Relaxed structures from a DFT study of AlCpCl adsorbed on Al/Ni-terminated NiAl(110)

They can include metastable forms and reference structures, such as a clean host or a free molecule. Learned potentials proposed many of the starting structures, and made any amorphous part.

A slab (Al33C5ClH5Ni32), relaxed in rev-vdW-DF2 with the first 32 atoms held:
76
Lattice="9.9787 0 0 -3.3262 9.408 0 0 0 22.5" pbc="T T F"
Ni 0 0 6
Al 2.495 0 6
Ni 4.989 0 6
Al 7.484 0 6
Al -0.832 2.352 6
Ni 1.663 2.352 6
Al 4.158 2.352 6
Ni 6.652 2.352 6
Ni -1.663 4.704 6
Al 0.832 4.704 6
Ni 3.326 4.704 6
Al 5.821 4.704 6
Al -2.495 7.056 6
Ni 0 7.056 6
Al 2.495 7.056 6
Ni 4.989 7.056 6
Al 0.832 1.176 8.037
Ni 3.326 1.176 8.037
Al 5.821 1.176 8.037
Ni 8.316 1.176 8.037
Ni 0 3.528 8.037
Al 2.495 3.528 8.037
Ni 4.989 3.528 8.037
Al 7.484 3.528 8.037
Al -0.832 5.88 8.037
Ni 1.663 5.88 8.037
Al 4.158 5.88 8.037
Ni 6.653 5.88 8.037
Ni -1.663 8.232 8.037
Al 0.832 8.232 8.037
Ni 3.326 8.232 8.037
Al 5.821 8.232 8.037
Ni 4.982 0.019 10.026
Al 7.476 0.001 10.026
Ni 1.673 2.356 10.024
Al 0.826 4.71 10.027
Ni 3.336 4.709 10.048
Al 5.815 4.707 10.039
Ni -0.02 7.055 10.027
Ni 6.652 9.397 10.023
Al 2.49 0.003 10.065
Al -0.821 2.344 10.061
Al 4.161 2.363 10.082
Ni 6.653 2.377 10.072
Ni 8.29 4.696 10.073
Ni 4.988 7.044 10.051
Al 7.475 7.049 10.081
Al 2.475 7.07 10.053
Ni 8.3 1.115 11.946
Ni 0.049 3.561 11.948
Ni 3.314 1.18 11.995
Ni 5.018 3.615 12.043
Ni 6.582 5.826 12.044
Ni 1.616 5.873 11.956
Ni -1.671 8.242 11.994
Ni 3.316 8.278 11.956
Al 4.074 5.938 12.146
Al 0.819 8.239 12.148
Al 0.821 1.182 12.152
Al 5.793 1.198 12.161
Al 2.507 3.528 12.152
Al 7.574 3.462 12.216
Al -0.862 5.897 12.164
Al 5.825 8.22 12.152
Al 5.868 4.724 14.091
Cl 7.618 3.373 14.733
H 2.937 7.276 14.804
C 3.692 6.599 15.197
H 2.61 4.651 15.262
C 3.519 5.223 15.438
H 5.463 7.939 15.424
C 5.017 6.951 15.527
C 4.744 4.689 15.922
C 5.694 5.793 15.981
H 4.892 3.702 16.358
H 6.68 5.758 16.44

A slab (Al33C5ClH5Ni32), relaxed in rev-vdW-DF2 with the first 32 atoms held:
76
Lattice="9.9787 0 0 -3.3262 9.408 0 0 0 22.5" pbc="T T F"
Ni 0 0 6
Al 2.495 0 6
Ni 4.989 0 6
Al 7.484 0 6
Al -0.832 2.352 6
Ni 1.663 2.352 6
Al 4.158 2.352 6
Ni 6.652 2.352 6
Ni -1.663 4.704 6
Al 0.832 4.704 6
Ni 3.326 4.704 6
Al 5.821 4.704 6
Al -2.495 7.056 6
Ni 0 7.056 6
Al 2.495 7.056 6
Ni 4.989 7.056 6
Al 0.832 1.176 8.037
Ni 3.326 1.176 8.037
Al 5.821 1.176 8.037
Ni 8.316 1.176 8.037
Ni 0 3.528 8.037
Al 2.495 3.528 8.037
Ni 4.989 3.528 8.037
Al 7.484 3.528 8.037
Al -0.832 5.88 8.037
Ni 1.663 5.88 8.037
Al 4.158 5.88 8.037
Ni 6.653 5.88 8.037
Ni -1.663 8.232 8.037
Al 0.832 8.232 8.037
Ni 3.326 8.232 8.037
Al 5.821 8.232 8.037
Al 2.49 0.005 10.038
Al 7.48 0.007 10.027
Ni 1.661 2.342 10.047
Ni 6.632 2.353 10.026
Ni -1.668 4.721 10.027
Al 0.824 4.708 10.028
Ni 3.325 4.693 10.026
Ni 4.998 7.058 10.022
Ni 0.01 0.005 10.051
Al 4.148 2.345 10.082
Al 9.128 2.365 10.054
Al 5.816 4.706 10.065
Al 2.505 7.048 10.061
Al -2.492 7.065 10.078
Ni -0.002 7.083 10.073
Ni 1.641 9.399 10.071
Ni 3.378 8.265 11.947
Ni 3.253 1.117 12.043
Ni 8.27 1.169 11.957
Ni 4.983 3.538 11.995
Ni -0.009 3.574 11.958
Ni 1.65 5.825 11.95
Ni 6.641 5.883 11.992
Ni -1.638 8.31 12.037
Al 0.751 1.235 12.143
Al 7.474 3.537 12.149
Al 5.792 1.194 12.16
Al 2.499 3.516 12.155
Al -0.856 5.902 12.164
Al 4.149 5.887 12.154
Al 0.924 8.171 12.218
Al 5.834 8.23 12.152
Al -0.876 9.314 14.088
Cl 1.014 8.192 14.75
H 8.874 1.567 14.785
C -0.184 1.144 15.182
H 1.177 2.908 15.216
C 1.012 1.849 15.404
H 5.938 8.398 15.438
C 6.67 9.199 15.528
C 1.991 0.937 15.896
C -1.979 9.04 15.977
H 2.948 1.201 16.347
H -1.552 8.151 16.437

A slab (Al33C5ClH5Ni32), relaxed in rev-vdW-DF2 with the first 32 atoms held:
76
Lattice="9.9787 0 0 -3.3262 9.408 0 0 0 22.5" pbc="T T F"
Ni 0 0 6
Al 2.495 0 6
Ni 4.989 0 6
Al 7.484 0 6
Al -0.832 2.352 6
Ni 1.663 2.352 6
Al 4.158 2.352 6
Ni 6.652 2.352 6
Ni -1.663 4.704 6
Al 0.832 4.704 6
Ni 3.326 4.704 6
Al 5.821 4.704 6
Al -2.495 7.056 6
Ni 0 7.056 6
Al 2.495 7.056 6
Ni 4.989 7.056 6
Al 0.832 1.176 8.037
Ni 3.326 1.176 8.037
Al 5.821 1.176 8.037
Ni 8.316 1.176 8.037
Ni 0 3.528 8.037
Al 2.495 3.528 8.037
Ni 4.989 3.528 8.037
Al 7.484 3.528 8.037
Al -0.832 5.88 8.037
Ni 1.663 5.88 8.037
Al 4.158 5.88 8.037
Ni 6.653 5.88 8.037
Ni -1.663 8.232 8.037
Al 0.832 8.232 8.037
Ni 3.326 8.232 8.037
Al 5.821 8.232 8.037
Ni 0.01 0.004 10.024
Ni 1.673 2.357 10.049
Al 4.152 2.356 10.039
Al 9.142 2.358 10.027
Ni 8.296 4.703 10.027
Ni 4.989 7.045 10.023
Ni -0.007 7.075 10.026
Al 2.487 7.057 10.026
Al 2.498 0.011 10.081
Ni 4.99 0.024 10.072
Ni 6.627 2.344 10.073
Al 0.812 4.718 10.053
Ni 3.325 4.692 10.051
Al 5.812 4.697 10.081
Al 7.48 7.059 10.065
Al 4.169 9.4 10.061
Ni 8.365 1.208 11.948
Ni 3.311 8.171 11.946
Ni 3.355 1.262 12.042
Ni -0.048 3.521 11.956
Ni 4.919 3.473 12.045
Ni 1.653 5.926 11.956
Ni 6.645 5.89 11.994
Ni -1.675 8.236 11.995
Al 2.411 3.586 12.146
Al -0.845 5.887 12.148
Al 5.911 1.109 12.216
Al 0.843 1.176 12.152
Al 7.453 3.544 12.165
Al 4.162 5.868 12.152
Al 5.811 8.238 12.152
Al 0.804 8.253 12.161
Al 4.202 2.366 14.091
Cl 5.952 1.016 14.735
H 1.276 4.926 14.805
C 2.028 4.245 15.198
H 0.939 2.3 15.258
C 1.85 2.869 15.437
H 3.803 5.578 15.429
C 3.354 4.591 15.53
C 3.073 2.33 15.921
C 4.026 3.431 15.983
H 3.218 1.342 16.355
H 5.011 3.392 16.444

A slab (Al33C5ClH5Ni32), relaxed in rev-vdW-DF2 with the first 32 atoms held:
76
Lattice="9.9787 0 0 -3.3262 9.408 0 0 0 22.5" pbc="T T F"
Ni 0 0 6
Al 2.495 0 6
Ni 4.989 0 6
Al 7.484 0 6
Al -0.832 2.352 6
Ni 1.663 2.352 6
Al 4.158 2.352 6
Ni 6.652 2.352 6
Ni -1.663 4.704 6
Al 0.832 4.704 6
Ni 3.326 4.704 6
Al 5.821 4.704 6
Al -2.495 7.056 6
Ni 0 7.056 6
Al 2.495 7.056 6
Ni 4.989 7.056 6
Al 0.832 1.176 8.037
Ni 3.326 1.176 8.037
Al 5.821 1.176 8.037
Ni 8.316 1.176 8.037
Ni 0 3.528 8.037
Al 2.495 3.528 8.037
Ni 4.989 3.528 8.037
Al 7.484 3.528 8.037
Al -0.832 5.88 8.037
Ni 1.663 5.88 8.037
Al 4.158 5.88 8.037
Ni 6.653 5.88 8.037
Ni -1.663 8.232 8.037
Al 0.832 8.232 8.037
Ni 3.326 8.232 8.037
Al 5.821 8.232 8.037
Ni -0.008 0.019 10.026
Al 2.487 0.001 10.026
Ni 6.662 2.357 10.025
Ni -1.654 4.709 10.047
Al 0.825 4.707 10.038
Al 5.815 4.71 10.028
Ni 4.971 7.055 10.027
Ni 1.664 9.398 10.023
Al 7.48 0.003 10.065
Al 4.169 2.345 10.061
Al -0.828 2.363 10.082
Ni 1.664 2.376 10.071
Ni 3.3 4.696 10.073
Ni -0.001 7.045 10.051
Al 2.487 7.05 10.079
Al 7.465 7.07 10.053
Ni 3.312 1.116 11.947
Ni 5.037 3.559 11.949
Ni 8.303 1.179 11.995
Ni 0.03 3.616 12.042
Ni 1.596 5.828 12.041
Ni 6.606 5.873 11.957
Ni 3.319 8.242 11.993
Ni -1.672 8.277 11.957
Al -0.914 5.937 12.144
Al 5.809 8.239 12.149
Al 0.804 1.197 12.16
Al 5.811 1.182 12.153
Al 2.583 3.461 12.217
Al 7.496 3.527 12.153
Al 4.128 5.896 12.164
Al 0.837 8.22 12.152
Al 0.894 4.756 14.089
Cl 2.6 3.363 14.744
H -1.9 7.492 14.791
H 7.606 4.886 15.215
C -1.186 6.773 15.187
C -1.435 5.405 15.407
H 0.652 8.012 15.45
C 0.153 7.049 15.536
C -0.245 4.8 15.899
C 0.759 5.853 15.984
H -0.16 3.807 16.339
H 1.739 5.758 16.449

A slab (Al33C5ClH5Ni32), relaxed in rev-vdW-DF2 with the first 32 atoms held:
76
Lattice="9.9787 0 0 -3.3262 9.408 0 0 0 22.5" pbc="T T F"
Ni 0 0 6
Al 2.495 0 6
Ni 4.989 0 6
Al 7.484 0 6
Al -0.832 2.352 6
Ni 1.663 2.352 6
Al 4.158 2.352 6
Ni 6.652 2.352 6
Ni -1.663 4.704 6
Al 0.832 4.704 6
Ni 3.326 4.704 6
Al 5.821 4.704 6
Al -2.495 7.056 6
Ni 0 7.056 6
Al 2.495 7.056 6
Ni 4.989 7.056 6
Al 0.832 1.176 8.037
Ni 3.326 1.176 8.037
Al 5.821 1.176 8.037
Ni 8.316 1.176 8.037
Ni 0 3.528 8.037
Al 2.495 3.528 8.037
Ni 4.989 3.528 8.037
Al 7.484 3.528 8.037
Al -0.832 5.88 8.037
Ni 1.663 5.88 8.037
Al 4.158 5.88 8.037
Ni 6.653 5.88 8.037
Ni -1.663 8.232 8.037
Al 0.832 8.232 8.037
Ni 3.326 8.232 8.037
Al 5.821 8.232 8.037
Ni 4.988 0.009 10.023
Ni 1.681 2.353 10.027
Al 0.837 4.699 10.028
Al 5.827 4.701 10.038
Ni 8.307 4.699 10.047
Ni -0.01 7.051 10.026
Ni -3.319 9.389 10.026
Al 4.165 9.407 10.027
Al -0.813 2.338 10.054
Al 4.165 2.358 10.078
Ni 6.653 2.363 10.051
Ni 3.353 4.711 10.073
Ni 4.988 7.032 10.07
Al 7.481 7.045 10.082
Al 2.484 7.063 10.061
Al -0.828 9.405 10.065
Ni 3.34 8.292 11.947
Ni 8.324 1.131 11.957
Ni 3.332 1.166 11.992
Ni 0.046 3.535 11.958
Ni 5.054 3.579 12.038
Ni 6.621 5.792 12.041
Ni 1.616 5.85 11.95
Ni -1.652 8.23 11.995
Al 0.843 1.17 12.15
Al 7.566 3.472 12.143
Al 5.814 1.188 12.152
Al 2.524 3.513 12.164
Al -0.845 5.881 12.154
Al 4.069 5.947 12.218
Al 0.841 8.227 12.154
Al 5.848 8.211 12.159
Al 5.749 4.633 14.087
Cl 4.067 6.047 14.75
H 8.457 1.79 14.783
C 7.77 2.536 15.18
H -0.965 4.385 15.187
C 8.062 3.896 15.387
H 5.896 1.354 15.462
C 6.426 2.303 15.539
C 6.892 4.54 15.885
C 5.859 3.518 15.984
H 6.843 5.535 16.328
H 4.884 3.646 16.452
